Relaxed structures: V2AlN

One point defect at a time was put into V2AlN: Al vacancy; V vacancy; Al-on-V antisite. The perfect cell has 32 atoms. Its lattice was held, and the atoms relaxed.

V2AlN (P63/mmc), relaxed in r2SCAN+D3(BJ)-ATM:
{"group": "P6_3/mmc", "cell": {"a": 2.832, "c": 13.111}, "sites": [["Al", "2c", "1/3", "2/3", 0.25], ["N", "2a", 0, 0, 0], ["V", "4f", "1/3", "2/3", 0.5868]]}

A neutral Al vacancy in V2AlN (P63/mmc), 32-atom cell, relaxed in r2SCAN:
{"group": "P-6m2", "cell": {"a": 5.69, "c": 13.132}, "sites": [["Al", "1f", "2/3", "1/3", 0.5], ["Al", "3j", 0.5006, 0.0013, 0], ["Al", "3k", 0.1668, 0.3336, 0.5], ["N", "2h", "1/3", "2/3", 0.2468], ["N", "6n", 0.3333, 0.1667, 0.249], ["V", "2g", 0, 0, 0.3346], ["V", "2i", "2/3", "1/3", 0.1641], ["V", "6n", 0.0006, 0.5003, 0.3345], ["V", "6n", 0.1662, 0.3323, 0.1639]]}

A neutral Al vacancy in V2AlN (P63/mmc), 32-atom cell, relaxed in PBEsol:
{"group": "P-6m2", "cell": {"a": 5.694, "c": 12.995}, "sites": [["Al", "1f", "2/3", "1/3", 0.5], ["Al", "3j", 0.5007, 0.0013, 0], ["Al", "3k", 0.1668, 0.3337, 0.5], ["N", "2h", "1/3", "2/3", 0.247], ["N", "6n", 0.3331, 0.1666, 0.2488], ["V", "2g", 0, 0, 0.3334], ["V", "2i", "2/3", "1/3", 0.1653], ["V", "6n", 0.0004, 0.5002, 0.3334], ["V", "6n", 0.1667, 0.3335, 0.165]]}

A neutral Al vacancy in V2AlN (P63/mmc), 32-atom cell, relaxed in r2SCAN+D3(BJ)-ATM:
{"group": "P-6m2", "cell": {"a": 5.664, "c": 13.111}, "sites": [["Al", "1d", "1/3", "2/3", 0.5], ["Al", "3j", 0.1673, 0.3347, 0], ["Al", "3k", 0.3331, 0.1665, 0.5], ["N", "2g", 0, 0, 0.2467], ["N", "6n", 0.5, 0, 0.2489], ["V", "2h", "1/3", "2/3", 0.1637], ["V", "2i", "2/3", "1/3", 0.335], ["V", "6n", 0.1663, 0.3327, 0.3349], ["V", "6n", 0.3346, 0.1673, 0.1634]]}

A neutral V vacancy in V2AlN (P63/mmc), 32-atom cell, relaxed in r2SCAN:
{"group": "P3m1", "cell": {"a": 5.69, "c": 13.132}, "sites": [["Al", "1a", 0, 0, 0.2511], ["Al", "1c", "2/3", "1/3", 0.7473], ["Al", "3d", 0.0021, 0.501, 0.2511], ["Al", "3d", 0.1648, 0.3296, 0.748], ["N", "1b", "1/3", "2/3", 0.5027], ["N", "1b", "1/3", "2/3", 0.9993], ["N", "3d", 0.3322, 0.1661, 0], ["N", "3d", 0.3329, 0.1665, 0.5024], ["V", "1a", 0, 0, 0.9114], ["V", "1c", "2/3", "1/3", 0.0869], ["V", "1c", "2/3", "1/3", 0.4108], ["V", "3d", 0.1643, 0.3285, 0.4184], ["V", "3d", 0.1671, 0.3341, 0.086], ["V", "3d", 0.5006, 0.0012, 0.9143], ["V", "3d", 0.5052, 0.0104, 0.5818]]}

A neutral V vacancy in V2AlN (P63/mmc), 32-atom cell, relaxed in PBEsol:
{"group": "P3m1", "cell": {"a": 5.694, "c": 12.995}, "sites": [["Al", "1a", 0, 0, 0.251], ["Al", "1c", "2/3", "1/3", 0.7475], ["Al", "3d", 0.0017, 0.5009, 0.251], ["Al", "3d", 0.1645, 0.329, 0.7477], ["N", "1b", "1/3", "2/3", 0.5027], ["N", "1b", "1/3", "2/3", 0.9993], ["N", "3d", 0.3307, 0.1653, 0.5028], ["N", "3d", 0.3321, 0.166, 0.9998], ["V", "1a", 0, 0, 0.9133], ["V", "1c", "2/3", "1/3", 0.085], ["V", "1c", "2/3", "1/3", 0.4124], ["V", "3d", 0.1641, 0.3282, 0.4192], ["V", "3d", 0.167, 0.3341, 0.0843], ["V", "3d", 0.5005, 0.001, 0.9158], ["V", "3d", 0.5049, 0.0098, 0.5808]]}

A neutral V vacancy in V2AlN (P63/mmc), 32-atom cell, relaxed in r2SCAN+D3(BJ)-ATM:
{"group": "P3m1", "cell": {"a": 5.664, "c": 13.111}, "sites": [["Al", "1a", 0, 0, 0.2511], ["Al", "1c", "2/3", "1/3", 0.7473], ["Al", "3d", 0.0019, 0.501, 0.2512], ["Al", "3d", 0.1646, 0.3293, 0.7478], ["N", "1b", "1/3", "2/3", 0.5026], ["N", "1b", "1/3", "2/3", 0.9993], ["N", "3d", 0.3322, 0.1661, 0], ["N", "3d", 0.3324, 0.1662, 0.5025], ["V", "1a", 0, 0, 0.9109], ["V", "1c", "2/3", "1/3", 0.0874], ["V", "1c", "2/3", "1/3", 0.4107], ["V", "3d", 0.1643, 0.3286, 0.418], ["V", "3d", 0.167, 0.3341, 0.0865], ["V", "3d", 0.5006, 0.0012, 0.9138], ["V", "3d", 0.5051, 0.0102, 0.5823]]}

A neutral Al-on-V antisite in V2AlN (P63/mmc), 32-atom cell, relaxed in r2SCAN:
{"group": "P3m1", "cell": {"a": 5.69, "c": 13.132}, "sites": [["Al", "1a", 0, 0, 0.2495], ["Al", "1a", 0, 0, 0.589], ["Al", "1c", "2/3", "1/3", 0.749], ["Al", "3d", 0.168, 0.336, 0.7524], ["Al", "3d", 0.501, 0.002, 0.2495], ["N", "1b", "1/3", "2/3", 0.4992], ["N", "1b", "1/3", "2/3", 0], ["N", "3d", 0.325, 0.1625, 0.4999], ["N", "3d", 0.3322, 0.1661, 0], ["V", "1a", 0, 0, 0.912], ["V", "1c", "2/3", "1/3", 0.0859], ["V", "1c", "2/3", "1/3", 0.4166], ["V", "3d", 0.1666, 0.3332, 0.4122], ["V", "3d", 0.1668, 0.3337, 0.0861], ["V", "3d", 0.5003, 0.0005, 0.9144], ["V", "3d", 0.501, 0.0021, 0.5851]]}

A neutral Al-on-V antisite in V2AlN (P63/mmc), 32-atom cell, relaxed in PBEsol:
{"group": "P3m1", "cell": {"a": 5.694, "c": 12.995}, "sites": [["Al", "1a", 0, 0, 0.2494], ["Al", "1a", 0, 0, 0.59], ["Al", "1c", "2/3", "1/3", 0.7491], ["Al", "3d", 0.1686, 0.3371, 0.753], ["Al", "3d", 0.5012, 0.0025, 0.2493], ["N", "1b", "1/3", "2/3", 0.0001], ["N", "1b", "1/3", "2/3", 0.499], ["N", "3d", 0.3244, 0.1622, 0.4994], ["N", "3d", 0.3323, 0.1661, 0.0001], ["V", "1a", 0, 0, 0.9139], ["V", "1c", "2/3", "1/3", 0.0841], ["V", "1c", "2/3", "1/3", 0.419], ["V", "3d", 0.1664, 0.3328, 0.4131], ["V", "3d", 0.1668, 0.3336, 0.0843], ["V", "3d", 0.5002, 0.0004, 0.9162], ["V", "3d", 0.5012, 0.0025, 0.583]]}

A neutral Al-on-V antisite in V2AlN (P63/mmc), 32-atom cell, relaxed in r2SCAN+D3(BJ)-ATM:
{"group": "P3m1", "cell": {"a": 5.664, "c": 13.111}, "sites": [["Al", "1a", 0, 0, 0.2494], ["Al", "1a", 0, 0, 0.5892], ["Al", "1c", "2/3", "1/3", 0.749], ["Al", "3d", 0.1679, 0.3357, 0.7523], ["Al", "3d", 0.5009, 0.0018, 0.2495], ["N", "1b", "1/3", "2/3", 0.4991], ["N", "1b", "1/3", "2/3", 0], ["N", "3d", 0.3253, 0.1627, 0.5], ["N", "3d", 0.3322, 0.1661, 0], ["V", "1a", 0, 0, 0.9116], ["V", "1c", "2/3", "1/3", 0.0863], ["V", "1c", "2/3", "1/3", 0.4157], ["V", "3d", 0.1666, 0.3333, 0.4117], ["V", "3d", 0.1669, 0.3337, 0.0866], ["V", "3d", 0.5003, 0.0006, 0.9139], ["V", "3d", 0.5009, 0.0018, 0.5858]]}
